Relaxed point defects in TiSi2N4 (R-3)

Each is one defect in a periodic cell, named by the atoms that it adds and removes. Nearby atoms may have rearranged, and its site needn't be the most stable one. Unless it was free, the lattice is the bulk crystal's, which may come from another functional.

N in place of one Ti atom (N49Si24Ti11, charge +1), loosely relaxed in r2SCAN:
84
Lattice="6.7514 3.8979 -6.0984 -6.7514 3.8979 -6.0984 0 7.7959 6.0984" pbc="T T T"
N -1.913 6.398 -9.877
Si -1.478 5.616 -8.374
Si 2.786 7.672 -8.406
N 1.998 9.185 -8.35
Si -1.204 10.22 -8.369
N 0.277 5.549 -8.17
N -2.2 8.838 -8.206
N -0.172 10.183 -6.974
N -2.045 6.399 -6.95
Si 1.53 10.01 -6.94
N 2.374 6.998 -6.755
Si -2.746 7.971 -6.84
Si 1.242 5.511 -6.721
N 2.893 7.859 -5.739
N 4.492 5.045 -5.518
N -4.661 5.21 -5.492
N 4.253 7.9 -5.513
N 2.149 9.062 -5.476
Si 5.484 6.393 -5.381
N 0.089 13.093 -5.442
Si -3.955 3.618 -5.329
N -2.234 3.809 -5.345
N 0.339 5.513 -5.264
Ti -1.581 5.608 -5.295
N -2.274 8.709 -5.332
Ti -1.156 10.272 -5.331
N -2.343 11.757 -5.304
Si -1.644 13.357 -5.283
Ti -5.248 6.129 -3.894
N 6.315 6.334 -3.851
N 2.311 11.575 -3.855
N -4.454 2.95 -3.765
N 2.105 3.791 -3.81
Ti 3.926 4.297 -3.8
Si 1.204 5.274 -3.769
N -4.553 7.896 -3.809
Si -2.821 8.069 -3.814
Si 1.698 9.956 -3.83
Ti 1.128 13.11 -3.78
N -0.037 10.22 -3.735
N 2.478 6.369 -3.567
N -2.173 6.467 -3.648
N -2.301 9.044 -2.468
N 0.107 5.293 -2.417
N 2.174 9.077 -2.45
Ti -1.12 2.468 -2.297
N -2.284 3.989 -2.275
Si -1.59 5.578 -2.288
Si 2.804 7.45 -2.302
N 4.525 7.699 -2.254
N -6.453 9.328 -2.252
Si -1.108 10.315 -2.331
Ti -3.961 11.379 -2.283
N -2.061 11.77 -2.325
N 4.505 12.595 -2.302
Ti 5.124 9.484 -2.245
Si 1.57 2.242 -0.772
N 2.297 3.816 -0.763
Ti 1.094 5.299 -0.756
N -1.931 6.38 -0.773
Ti -2.765 8.142 -0.795
Ti 1.639 10.045 -0.795
N -0.297 10.152 -0.788
N 2.234 11.9 -0.764
Si 3.958 11.953 -0.77
N 2.223 6.853 -0.743
N -4.627 7.711 -0.728
Si -5.613 9.159 -0.73
N -0.157 2.577 -0.608
N 4.517 10.316 -0.592
N -4.44 10.452 -0.601
Si -1.6 5.627 0.746
Si -1.186 10.233 0.731
Si 2.699 7.596 0.755
N 0.064 5.252 0.913
N -2.232 8.856 0.878
N 2.002 9.175 0.864
N -0.21 10.202 2.145
N -2.071 6.405 2.17
N 2.162 6.732 2.154
Si 1.12 5.353 2.303
Si -2.739 7.988 2.277
Si 1.498 9.995 2.29
N 1.863 9.203 3.818

N in place of one Ti atom (N49Si24Ti11, charge -1), loosely relaxed in r2SCAN:
84
Lattice="6.7514 3.8979 -6.0984 -6.7514 3.8979 -6.0984 0 7.7959 6.0984" pbc="T T T"
N -1.916 6.416 -9.87
Si -1.474 5.627 -8.388
Si 2.736 7.682 -8.391
Si -1.159 10.225 -8.354
N 0.276 5.515 -8.187
N -2.096 8.814 -8.177
N -0.128 10.236 -6.96
N -2.025 6.392 -6.939
Si 1.586 10.038 -6.911
N 2.309 6.991 -6.83
Si -2.712 7.973 -6.837
Si 1.272 5.529 -6.739
N 2.78 7.74 -5.602
N 4.477 5.062 -5.502
N -4.654 5.235 -5.501
N 4.329 7.882 -5.511
N 2.152 9.127 -5.495
N 0.091 13.094 -5.453
N -2.242 3.809 -5.352
Si 5.429 6.473 -5.373
Si -3.969 3.64 -5.326
N 0.363 5.521 -5.265
Ti -1.553 5.604 -5.292
N -2.253 8.723 -5.332
Ti -1.128 10.296 -5.333
N -2.336 11.771 -5.276
Si -1.643 13.381 -5.264
N 2.072 3.749 -3.863
Ti -5.253 6.149 -3.897
N 6.329 6.351 -3.85
Si 1.701 9.905 -3.894
N 2.31 11.548 -3.853
N -4.494 2.971 -3.78
Ti 3.846 4.411 -3.759
Si 1.194 5.231 -3.752
N -4.549 7.919 -3.835
Si -2.819 8.085 -3.822
Ti 1.135 13.091 -3.789
N -2.171 6.483 -3.661
N -0.039 10.228 -3.722
N 2.54 6.149 -3.356
N 2.162 9.021 -2.487
N -2.308 9.062 -2.477
N 0.071 5.278 -2.427
Ti -1.157 2.481 -2.28
N -2.322 3.99 -2.328
N -4.741 5.338 -2.261
Si -1.623 5.568 -2.298
Si 2.833 7.406 -2.279
Ti 5.12 9.481 -2.254
Si -1.112 10.326 -2.332
Ti -3.959 11.391 -2.278
N -2.063 11.779 -2.312
N 4.497 12.577 -2.297
N 4.543 7.688 -2.208
Si 1.562 2.256 -0.782
N 2.324 3.822 -0.792
Ti 1.118 5.316 -0.792
N -1.931 6.39 -0.789
N -4.599 7.764 -0.757
Ti -2.739 8.137 -0.803
Ti 1.634 10.019 -0.823
N -0.312 10.134 -0.782
N 2.224 11.869 -0.772
N 2.242 6.864 -0.708
Si -5.611 9.181 -0.745
Si 3.953 11.952 -0.749
N -0.161 2.574 -0.609
N 4.528 10.318 -0.592
N -4.466 10.495 -0.605
Si -1.63 5.544 0.713
Si -1.202 10.227 0.74
Si 2.711 7.606 0.773
N 1.982 9.162 0.849
N 0.087 5.283 0.877
N -2.249 8.857 0.887
N -2.051 6.387 2.15
N 2.166 6.748 2.166
N -0.235 10.176 2.157
Si 1.118 5.369 2.279
Si -2.739 7.96 2.277
Si 1.475 9.974 2.275
N 0.297 5.443 3.829
N 1.857 9.205 3.81

N in place of one Ti atom (N49Si24Ti11, charge -3), loosely relaxed in r2SCAN:
84
Lattice="6.7514 3.8979 -6.0984 -6.7514 3.8979 -6.0984 0 7.7959 6.0984" pbc="T T T"
N -1.887 6.381 -9.866
Si -1.237 10.301 -8.452
Si -1.483 5.625 -8.352
Si 2.798 7.675 -8.263
N 1.943 9.183 -8.251
N 0.253 5.492 -8.15
N -2.13 8.859 -8.201
N -0.223 10.492 -7.149
N -2.009 6.44 -6.929
N 2.551 6.624 -6.938
Si 1.412 10.101 -6.874
Si 1.304 5.409 -6.758
Si -2.678 8.024 -6.82
N 3.082 7.793 -6.142
N 4.502 7.725 -5.64
N 4.544 4.946 -5.524
N -4.586 5.267 -5.48
N 0.132 13.112 -5.452
Si 5.524 6.349 -5.426
Si -3.96 3.654 -5.283
N -2.233 3.808 -5.299
N 0.364 5.448 -5.29
Ti -1.547 5.605 -5.29
N -2.178 8.735 -5.311
N 1.154 9.526 -5.322
Ti -0.877 10.237 -5.317
N -2.246 11.71 -5.27
Si -1.603 13.313 -5.263
N 6.354 6.297 -3.891
N 2.094 3.742 -3.848
Ti 3.887 4.364 -3.779
Si 1.218 5.234 -3.78
Ti -5.224 6.09 -3.83
N -4.512 7.88 -3.823
Si -2.783 8.096 -3.811
Si 1.47 10.102 -3.786
N 2.314 11.638 -3.776
Ti 1.132 13.147 -3.758
N -4.503 3.034 -3.745
N -2.124 6.492 -3.644
N 2.525 6.226 -3.485
N -0.15 10.564 -3.466
N 2.027 9.057 -2.503
N -2.258 3.969 -2.4
N 0.123 5.296 -2.431
Si 2.777 7.477 -2.389
N 4.48 7.771 -2.375
N -2.32 9.057 -2.431
Ti -1.167 2.41 -2.251
Si -1.579 5.54 -2.305
Ti 5.163 9.516 -2.291
Ti -4.022 11.373 -2.262
N 4.578 12.416 -2.295
Si -1.225 10.398 -2.201
N -2.188 11.826 -2.168
Si 1.633 2.263 -0.776
N 2.354 3.853 -0.779
Ti 1.158 5.356 -0.799
N -1.893 6.332 -0.787
N 2.279 6.913 -0.762
N -4.559 7.77 -0.777
Ti -2.706 8.08 -0.775
Ti 1.553 9.921 -0.798
N 2.22 11.723 -0.758
Si 3.954 11.85 -0.759
Si -5.579 9.182 -0.735
N -0.38 10.119 -0.695
N -0.081 2.468 -0.647
N 4.557 10.236 -0.589
N -4.472 10.52 -0.563
Si -1.584 5.428 0.682
Si 2.811 7.581 0.757
Si -1.224 10.212 0.818
N 0.143 5.28 0.874
N -2.25 8.834 0.927
N 2.022 9.121 0.881
N -2.105 6.305 2.075
N 2.227 6.71 2.129
N -0.213 10.144 2.199
Si 1.179 5.347 2.265
Si -2.739 7.897 2.277
Si 1.502 9.959 2.284
N 0.355 5.489 3.811
N 1.903 9.213 3.815

N in place of one Ti atom (N49Si24Ti11, charge -2, atomic moments summing to 0.7 μB), loosely relaxed in r2SCAN:
84
Lattice="6.7514 3.8979 -6.0984 -6.7514 3.8979 -6.0984 0 7.7959 6.0984" pbc="T T T"
N -1.884 6.375 -9.871
N 2.232 6.887 -9.874
Si -1.244 10.292 -8.458
Si 2.764 7.633 -8.372
Si -1.479 5.631 -8.345
N -2.142 8.85 -8.212
N 1.981 9.161 -8.227
N 0.265 5.531 -8.142
N -0.226 10.471 -7.156
N -2.018 6.44 -6.925
N 2.581 6.706 -6.898
Si 1.408 10.097 -6.872
Si 1.313 5.45 -6.75
Si -2.684 8.026 -6.82
N 3.116 7.703 -5.906
N 4.487 7.701 -5.599
N 4.557 4.937 -5.52
N -4.608 5.262 -5.469
N 0.123 13.102 -5.469
Si 5.561 6.304 -5.421
Si -3.966 3.645 -5.303
N -2.239 3.81 -5.292
N 0.37 5.472 -5.29
Ti -1.544 5.608 -5.291
N -2.173 8.737 -5.314
N 1.158 9.514 -5.321
Ti -0.877 10.238 -5.322
N -2.251 11.706 -5.282
Si -1.61 13.309 -5.278
N 6.371 6.294 -3.888
N 2.099 3.749 -3.844
Ti 3.905 4.319 -3.786
Si 1.219 5.241 -3.779
Ti -5.201 6.098 -3.813
N -4.508 7.882 -3.824
Si -2.774 8.098 -3.814
Si 1.473 10.101 -3.787
N 2.322 11.633 -3.784
Ti 1.096 13.092 -3.768
N -2.137 6.483 -3.642
N 2.504 6.26 -3.499
N -0.137 10.613 -3.472
N 2.027 9.075 -2.491
N -2.288 3.962 -2.369
N 0.109 5.269 -2.435
Si 2.763 7.484 -2.383
N 4.474 7.762 -2.385
N -2.296 9.053 -2.435
Ti -1.154 2.42 -2.273
Si -1.59 5.532 -2.306
Ti 5.16 9.5 -2.289
Ti -4.02 11.381 -2.273
N 4.567 12.461 -2.302
Si -1.214 10.41 -2.205
N -2.184 11.834 -2.17
Si 1.632 2.266 -0.773
N 2.349 3.854 -0.77
Ti 1.151 5.353 -0.804
N -1.908 6.311 -0.78
N 2.271 6.904 -0.764
N -4.562 7.765 -0.785
Ti -2.708 8.076 -0.783
Ti 1.567 9.957 -0.792
N 2.231 11.773 -0.76
Si 3.961 11.862 -0.767
N -0.089 2.478 -0.654
Si -5.58 9.179 -0.748
N -0.363 10.142 -0.701
N 4.548 10.241 -0.601
N -4.474 10.519 -0.582
Si -1.579 5.455 0.702
Si 2.803 7.582 0.75
Si -1.223 10.217 0.801
N 0.134 5.26 0.871
N -2.244 8.833 0.91
N 2.025 9.13 0.876
N -2.104 6.314 2.088
N 2.219 6.71 2.123
N -0.213 10.152 2.187
Si 1.174 5.346 2.262
Si -2.736 7.911 2.271
Si 1.506 9.965 2.283
N 0.347 5.476 3.804
N 1.898 9.217 3.816

N in place of one Ti atom (N49Si24Ti11, charge +2, atomic moments summing to 0.7 μB), loosely relaxed in r2SCAN:
84
Lattice="6.7514 3.8979 -6.0984 -6.7514 3.8979 -6.0984 0 7.7959 6.0984" pbc="T T T"
N -1.853 6.325 -9.879
Si 2.788 7.667 -8.441
N 1.996 9.175 -8.37
Si -1.235 10.222 -8.394
Si -1.452 5.573 -8.349
N 0.29 5.533 -8.153
N -2.046 6.415 -6.973
Si 1.501 10.006 -6.975
N -0.201 10.154 -7.004
Si -2.777 7.975 -6.855
N 2.397 7.013 -6.766
Si 1.249 5.512 -6.709
N 2.916 7.917 -5.82
N 4.461 5.05 -5.498
N -4.66 5.209 -5.499
N 4.227 7.91 -5.522
N 2.142 9.048 -5.5
N 0.11 13.058 -5.453
Si 5.485 6.378 -5.382
Si -3.953 3.616 -5.34
N -2.232 3.822 -5.349
Ti -1.586 5.623 -5.301
N -2.287 8.701 -5.347
Ti -1.152 10.248 -5.337
N -2.339 11.735 -5.307
Si -1.61 13.311 -5.306
N 0.35 5.526 -5.249
Ti -5.254 6.128 -3.908
N 6.304 6.327 -3.857
N 2.314 11.583 -3.855
N -4.455 2.937 -3.784
N 2.169 3.823 -3.798
Ti 4.045 4.144 -3.829
Si 1.183 5.237 -3.753
N -4.553 7.89 -3.812
Si -2.821 8.061 -3.82
Si 1.698 9.975 -3.814
Ti 1.123 13.107 -3.78
N -0.034 10.209 -3.739
N -2.171 6.457 -3.65
N 2.343 6.499 -3.534
N -2.292 9.02 -2.468
N 0.101 5.278 -2.41
N 2.168 9.104 -2.429
Ti -1.112 2.472 -2.3
N -2.287 3.986 -2.283
Si -1.594 5.573 -2.286
N 4.507 7.707 -2.262
N -6.454 9.313 -2.251
Si -1.109 10.296 -2.33
Ti -3.968 11.386 -2.272
N -2.062 11.749 -2.313
N 4.512 12.6 -2.295
N 4.449 4.974 -2.158
Si 2.795 7.508 -2.216
Ti 5.137 9.501 -2.245
Si 1.561 2.243 -0.772
N 2.271 3.824 -0.758
N -1.929 6.376 -0.77
Ti -2.762 8.145 -0.789
Ti 1.63 10.06 -0.77
N -0.295 10.153 -0.785
N 2.239 11.903 -0.754
Si 3.961 11.949 -0.77
Ti 1.083 5.314 -0.745
N 2.21 6.878 -0.7
N -4.625 7.69 -0.738
Si -5.601 9.144 -0.737
N -0.168 2.568 -0.604
N 4.546 10.32 -0.58
N -4.434 10.441 -0.606
Si -1.182 10.245 0.732
Si -1.587 5.652 0.753
Si 2.697 7.608 0.794
N 0.064 5.251 0.924
N -2.22 8.863 0.889
N 2.027 9.199 0.887
N -0.189 10.25 2.138
N -2.073 6.413 2.174
N 2.16 6.733 2.178
Si 1.124 5.349 2.31
Si -2.737 7.999 2.285
Si 1.516 10.026 2.301
N 1.865 9.219 3.819

N in place of one Si atom (N49Si23Ti12, charge +1), loosely relaxed in r2SCAN:
84
Lattice="6.7514 3.8979 -6.0984 -6.7514 3.8979 -6.0984 0 7.7959 6.0984" pbc="T T T"
N -0.314 10.131 -9.916
N 2.264 7.046 -9.71
Si -1.549 5.54 -8.408
Si -1.18 10.213 -8.391
N 0.182 5.382 -8.312
N 2.737 7.696 -8.347
N -2.237 8.853 -8.263
N 2.162 9.029 -8.253
N 2.285 6.909 -7.192
Si 1.254 5.447 -6.983
N -2.039 6.41 -7
N -0.138 10.154 -7.016
Si -2.746 7.989 -6.867
Si 1.567 9.955 -6.833
N 4.451 5.11 -5.496
N -4.617 5.272 -5.501
N 0.105 13.029 -5.463
N 0.464 5.614 -5.422
Si -3.903 3.71 -5.253
N -2.182 3.866 -5.294
Ti -1.503 5.661 -5.34
Si 5.583 6.418 -5.336
Ti 2.708 7.464 -5.33
N 4.569 7.833 -5.324
N -2.233 8.687 -5.345
N 1.921 9.219 -5.301
Ti -1.096 10.254 -5.336
N -2.325 11.718 -5.345
Si -1.616 13.302 -5.329
N 2.133 3.841 -3.83
Ti 4.008 4.18 -3.833
Si 1.155 5.27 -3.832
Ti -5.135 6.048 -3.824
N -4.53 7.857 -3.816
Si -2.809 8.055 -3.823
Si 1.613 10.07 -3.791
N 2.32 11.667 -3.826
Ti 1.159 13.192 -3.829
N -1.926 14.122 -3.82
N -2.198 6.434 -3.684
N -0.109 10.295 -3.659
N 2.251 6.6 -3.607
N -0.021 5.14 -2.518
N -2.289 8.979 -2.445
N 2.174 9.172 -2.412
Ti -1.177 2.509 -2.284
N -2.559 3.923 -2.28
Si -1.719 5.514 -2.309
Si 2.792 7.542 -2.26
N 4.531 7.697 -2.268
N -6.379 9.349 -2.254
Ti 5.183 9.494 -2.26
Si -1.174 10.314 -2.293
N -2.184 11.731 -2.279
Ti -4.06 11.373 -2.214
Si 1.582 2.277 -0.778
N 2.292 3.862 -0.781
Ti 1.054 5.313 -0.812
N -1.897 6.308 -0.768
N 2.198 6.875 -0.751
N -4.575 7.676 -0.799
Ti -2.704 8.073 -0.774
Ti 1.603 10.042 -0.767
N -0.331 10.17 -0.764
N 2.261 11.854 -0.815
Si 3.987 11.955 -0.769
Si -5.562 9.126 -0.719
N -0.135 2.54 -0.63
N 4.598 10.335 -0.599
N -4.455 10.465 -0.45
Si -1.529 5.534 0.764
Si 2.712 7.595 0.77
Si -1.185 10.241 0.762
N 0.185 5.341 0.894
N -2.226 8.872 0.896
N 2.022 9.179 0.888
N -2.025 6.405 2.161
N 2.226 6.727 2.178
N -0.205 10.217 2.174
Si 1.195 5.346 2.295
Si -2.713 7.982 2.285
Si 1.508 10.026 2.297
N -2.205 8.695 3.803
N 1.893 9.236 3.818

N in place of one Si atom (N49Si23Ti12, charge -1), loosely relaxed in r2SCAN:
84
Lattice="6.7514 3.8979 -6.0984 -6.7514 3.8979 -6.0984 0 7.7959 6.0984" pbc="T T T"
N -0.247 10.059 -9.89
Si -1.508 5.535 -8.404
Si -1.17 10.21 -8.399
N 0.189 5.434 -8.271
N -2.213 8.838 -8.262
N 2.13 9.011 -8.058
N 2.948 7.976 -7.513
N -2.065 6.391 -7.011
N 2.365 6.792 -7.017
N -0.174 10.212 -6.995
Si 1.227 5.455 -6.943
Si -2.73 7.974 -6.868
Si 1.53 10.061 -6.787
N -4.578 5.27 -5.566
N 0.075 13.027 -5.572
N 4.529 5.067 -5.481
Si -3.998 3.633 -5.425
N -2.252 3.811 -5.359
N 0.355 5.515 -5.404
N -2.351 11.718 -5.356
Si -1.617 13.297 -5.368
Ti -1.591 5.595 -5.345
Si 5.645 6.4 -5.314
Ti 2.771 7.592 -5.342
N 4.671 7.826 -5.255
N -2.225 8.658 -5.335
N 1.89 9.314 -5.278
Ti -1.115 10.259 -5.321
N -4.68 3.052 -4.011
N 2.147 3.864 -3.851
Si 1.146 5.288 -3.857
Ti 1.119 13.238 -3.885
Ti 4.039 4.157 -3.837
Ti -5.056 5.825 -3.766
N -4.526 7.755 -3.8
Si -2.815 8.007 -3.815
Si 1.61 10.126 -3.775
N 2.324 11.694 -3.797
N -1.897 14.099 -3.837
N -2.214 6.382 -3.652
N -0.112 10.329 -3.652
N 2.219 6.629 -3.647
N 0.008 5.155 -2.512
N -2.251 8.949 -2.463
N 2.177 9.187 -2.419
N 1.886 1.489 -2.318
Ti -1.216 2.555 -2.265
Si -1.674 5.521 -2.263
Si 2.768 7.542 -2.299
N 4.507 7.673 -2.298
Ti 5.148 9.473 -2.281
Si -1.172 10.311 -2.292
Ti -4.042 11.434 -2.342
N -2.158 11.732 -2.299
N -2.526 3.972 -2.077
Si 1.591 2.292 -0.794
N 2.309 3.875 -0.794
Ti 1.074 5.31 -0.833
N 2.186 6.894 -0.782
N -4.581 7.752 -0.783
Ti -2.706 8.085 -0.78
Si -5.598 9.162 -0.812
Ti 1.615 10.049 -0.766
N -0.327 10.156 -0.767
N 2.252 11.858 -0.771
Si 3.982 11.966 -0.765
N -1.862 6.339 -0.739
N -4.484 10.504 -0.732
N -0.116 2.54 -0.634
N 4.55 10.325 -0.62
Si 2.688 7.585 0.743
Si -1.488 5.535 0.777
Si -1.201 10.243 0.752
N 0.221 5.334 0.863
N -2.22 8.861 0.888
N 1.994 9.168 0.896
N 2.232 6.66 2.123
N -2.015 6.422 2.156
N -0.229 10.271 2.164
Si 1.216 5.257 2.264
Si -2.73 8 2.293
Si 1.482 10.067 2.279
N 0.314 5.378 3.76
N -2.2 8.703 3.813

N in place of one Si atom (N49Si23Ti12, charge -3), loosely relaxed in r2SCAN:
84
Lattice="6.7514 3.8979 -6.0984 -6.7514 3.8979 -6.0984 0 7.7959 6.0984" pbc="T T T"
Si -1.456 5.525 -8.41
Si 2.8 7.668 -8.408
Si -1.257 10.226 -8.357
N 0.265 5.424 -8.328
N -2.286 8.853 -8.24
N 2.017 9.156 -8.22
N -2.01 6.394 -7.059
N 2.341 6.705 -7.066
N -0.237 10.156 -6.974
Si 1.24 5.399 -6.906
Si -2.732 7.919 -6.865
Si 1.481 9.962 -6.839
N 0.089 13.053 -5.572
N 4.439 5.096 -5.504
N -1.879 3.922 -5.361
N -4.561 5.223 -5.408
N 0.498 5.623 -5.354
N -2.232 8.645 -5.351
Si -1.603 13.295 -5.359
Ti -1.552 5.609 -5.324
Si 5.52 6.449 -5.327
Ti 2.659 7.456 -5.328
N 4.531 7.872 -5.348
N 1.869 9.213 -5.313
Ti -1.134 10.22 -5.293
N -2.326 11.714 -5.327
N -5.283 4.194 -4.63
Ti 1.186 13.316 -3.957
N -4.514 3.206 -3.875
N 2.319 11.715 -3.855
N 2.182 3.837 -3.785
Ti 4.061 4.162 -3.827
Si 1.207 5.288 -3.813
Ti -5.285 6.045 -3.797
N 6.29 6.293 -3.789
N -4.501 7.886 -3.794
Si -2.789 8.017 -3.805
Si 1.641 10.111 -3.821
N -1.863 14.109 -3.837
N -0.065 10.286 -3.672
N -2.121 6.452 -3.625
N 2.313 6.6 -3.592
N -2.206 8.984 -2.493
N 2.218 9.195 -2.454
N 0.135 5.269 -2.438
Ti -1.093 2.471 -2.268
N -2.252 3.972 -2.264
Si -1.592 5.589 -2.261
Si 2.772 7.558 -2.253
Ti 5.093 9.5 -2.304
Si -1.097 10.29 -2.293
N -2.056 11.715 -2.307
N 4.529 12.582 -2.294
N 1.887 1.424 -2.221
N 4.483 7.708 -2.213
Ti -3.937 11.345 -2.182
Si -5.622 9.072 -0.856
N -4.286 10.115 -0.886
Ti 1.125 5.294 -0.77
N -1.917 6.414 -0.768
N -4.682 7.637 -0.753
Ti -2.909 8.325 -0.794
N -0.25 10.068 -0.776
N 2.236 11.782 -0.787
Si 3.955 11.949 -0.773
Si 1.589 2.193 -0.696
N 2.309 3.784 -0.712
N 2.192 6.928 -0.729
Ti 1.652 9.978 -0.749
N -0.131 2.501 -0.567
N 4.558 10.327 -0.604
Si -1.557 5.587 0.703
Si 2.712 7.597 0.811
Si -1.118 10.248 0.764
N 0.168 5.34 0.872
N -2.198 8.91 0.899
N 2.088 9.192 0.947
N -2.056 6.431 2.12
N 2.194 6.735 2.19
N -0.138 10.155 2.194
Si 1.194 5.334 2.282
Si -2.719 8.018 2.255
Si 1.561 10.013 2.362
N 0.228 5.357 3.753

N in place of one Si atom (N49Si23Ti12, charge -2, atomic moments summing to 0.7 μB), loosely relaxed in r2SCAN:
84
Lattice="6.7514 3.8979 -6.0984 -6.7514 3.8979 -6.0984 0 7.7959 6.0984" pbc="T T T"
Si -1.468 5.527 -8.412
Si 2.768 7.664 -8.395
N 0.258 5.401 -8.325
Si -1.253 10.217 -8.348
N -2.284 8.847 -8.239
N 1.985 9.158 -8.223
N -2.016 6.39 -7.052
N 2.319 6.697 -7.069
N -0.242 10.164 -6.958
Si 1.238 5.377 -6.901
Si -2.732 7.919 -6.862
Si 1.474 9.96 -6.824
N 4.438 5.099 -5.501
N -4.575 5.161 -5.489
N 0.116 13.106 -5.539
N -1.928 3.935 -5.361
N 0.496 5.603 -5.353
N -2.23 8.643 -5.351
Si -1.601 13.313 -5.351
Ti -1.524 5.612 -5.326
Si 5.524 6.444 -5.322
Ti 2.67 7.437 -5.324
N 4.54 7.864 -5.344
N 1.872 9.191 -5.311
Ti -1.141 10.22 -5.286
N -2.314 11.727 -5.332
N -5.043 4.337 -4.511
N -4.53 3.187 -3.927
Ti 1.188 13.207 -3.931
N 2.167 3.832 -3.781
Ti 4.036 4.168 -3.824
Si 1.196 5.279 -3.807
Ti -5.271 6.137 -3.777
N 6.313 6.275 -3.782
N -4.493 7.922 -3.783
Si -2.777 8.026 -3.806
Si 1.644 10.078 -3.818
N 2.341 11.675 -3.848
N -1.872 14.123 -3.831
N -0.056 10.314 -3.673
N -2.184 6.427 -3.642
N 2.312 6.585 -3.59
N -2.176 8.968 -2.495
N 0.11 5.269 -2.443
N 2.211 9.176 -2.448
Ti -1.1 2.473 -2.274
N -2.287 3.96 -2.285
Si -1.62 5.577 -2.272
Si 2.777 7.546 -2.252
Ti 5.096 9.491 -2.3
Si -1.098 10.298 -2.295
N -2.065 11.718 -2.321
N 4.53 12.587 -2.299
N 1.871 1.431 -2.24
N 4.488 7.697 -2.226
Ti -3.94 11.358 -2.185
Si -5.607 9.079 -0.853
N -4.271 10.115 -0.897
Ti 1.117 5.306 -0.775
N -1.933 6.4 -0.774
Ti -2.898 8.307 -0.797
Ti 1.632 9.976 -0.756
N -0.264 10.097 -0.772
N 2.244 11.773 -0.789
Si 3.961 11.948 -0.774
Si 1.572 2.215 -0.742
N 2.306 3.783 -0.703
N 2.203 6.916 -0.727
N -4.685 7.635 -0.735
N -0.13 2.497 -0.562
N 4.582 10.335 -0.606
Si -1.556 5.582 0.701
Si 2.721 7.607 0.806
Si -1.146 10.268 0.758
N 0.172 5.347 0.87
N -2.205 8.908 0.893
N 2.078 9.196 0.934
N -2.039 6.423 2.123
N 2.201 6.753 2.189
N -0.159 10.168 2.184
Si 1.189 5.368 2.286
Si -2.696 8.006 2.253
Si 1.541 10.014 2.344
N 0.232 5.361 3.763

N in place of one Si atom (N49Si23Ti12, charge +2, atomic moments summing to 0.7 μB), loosely relaxed in r2SCAN:
84
Lattice="6.7514 3.8979 -6.0984 -6.7514 3.8979 -6.0984 0 7.7959 6.0984" pbc="T T T"
N -1.93 6.327 -9.88
Si 2.7 7.705 -8.549
Si -1.55 5.558 -8.358
Si -1.199 10.236 -8.357
N 0.163 5.338 -8.256
N -2.242 8.868 -8.207
N 2.259 6.752 -7.211
N -2.013 6.419 -6.951
N -0.164 10.269 -6.986
Si 1.249 5.389 -6.92
Si -2.725 7.982 -6.815
Si 1.54 10.087 -6.845
N -4.711 5.02 -5.453
N 4.463 5.071 -5.493
N 0.537 5.649 -5.36
Ti 2.658 7.445 -5.396
N 4.55 7.813 -5.394
N 0.035 12.984 -5.448
N -4.73 3.684 -5.329
N -1.928 3.927 -5.286
Ti -1.418 5.729 -5.286
Si 5.554 6.404 -5.34
N -2.223 8.723 -5.312
N 1.882 9.231 -5.348
Ti -1.098 10.292 -5.311
N -2.34 11.719 -5.305
Si -1.674 13.31 -5.303
N -4.745 3.122 -4.082
N 2.169 3.828 -3.796
Ti 4.033 4.199 -3.802
Si 1.243 5.292 -3.81
Ti -5.198 6.172 -3.814
N 6.392 6.256 -3.802
N -4.511 7.918 -3.774
Si -2.785 8.099 -3.787
Si 1.623 10.027 -3.803
N 2.35 11.609 -3.817
Ti 1.04 12.947 -3.82
N -2.123 6.509 -3.649
N 2.367 6.59 -3.638
N -0.083 10.405 -3.627
N -2.34 3.959 -2.531
N 0.127 5.236 -2.469
N -2.321 9.054 -2.405
N 2.152 9.127 -2.434
Ti -1.135 2.45 -2.281
Si -1.583 5.529 -2.334
Si 2.818 7.531 -2.273
N 4.543 7.735 -2.255
Ti 5.181 9.519 -2.257
Si -1.163 10.353 -2.259
N 4.535 12.561 -2.294
N -4.707 5.377 -2.192
N -6.352 9.425 -2.219
Ti -4.053 11.379 -2.214
N -2.193 11.75 -2.199
Si 1.588 2.201 -0.796
Ti 1.112 5.279 -0.767
N -1.867 6.284 -0.78
N 2.238 6.847 -0.752
Ti -2.647 8.048 -0.764
Ti 1.611 9.997 -0.783
N -0.319 10.139 -0.754
N 2.247 11.787 -0.792
Si 3.968 11.934 -0.761
N 2.322 3.75 -0.652
N -4.552 7.805 -0.705
Si -5.636 9.141 -0.668
N -0.107 2.47 -0.604
N 4.59 10.322 -0.592
N -4.75 10.732 -0.338
Si -1.526 5.502 0.751
Si 2.713 7.589 0.764
Si -1.127 10.202 0.787
N 0.192 5.318 0.914
N -2.248 8.896 0.894
N 2.055 9.179 0.879
N -2.008 6.396 2.14
N 2.22 6.76 2.186
N -0.159 10.118 2.207
Si 1.191 5.39 2.319
Si -2.697 7.966 2.278
Si 1.556 10.019 2.288
N 1.939 9.217 3.808
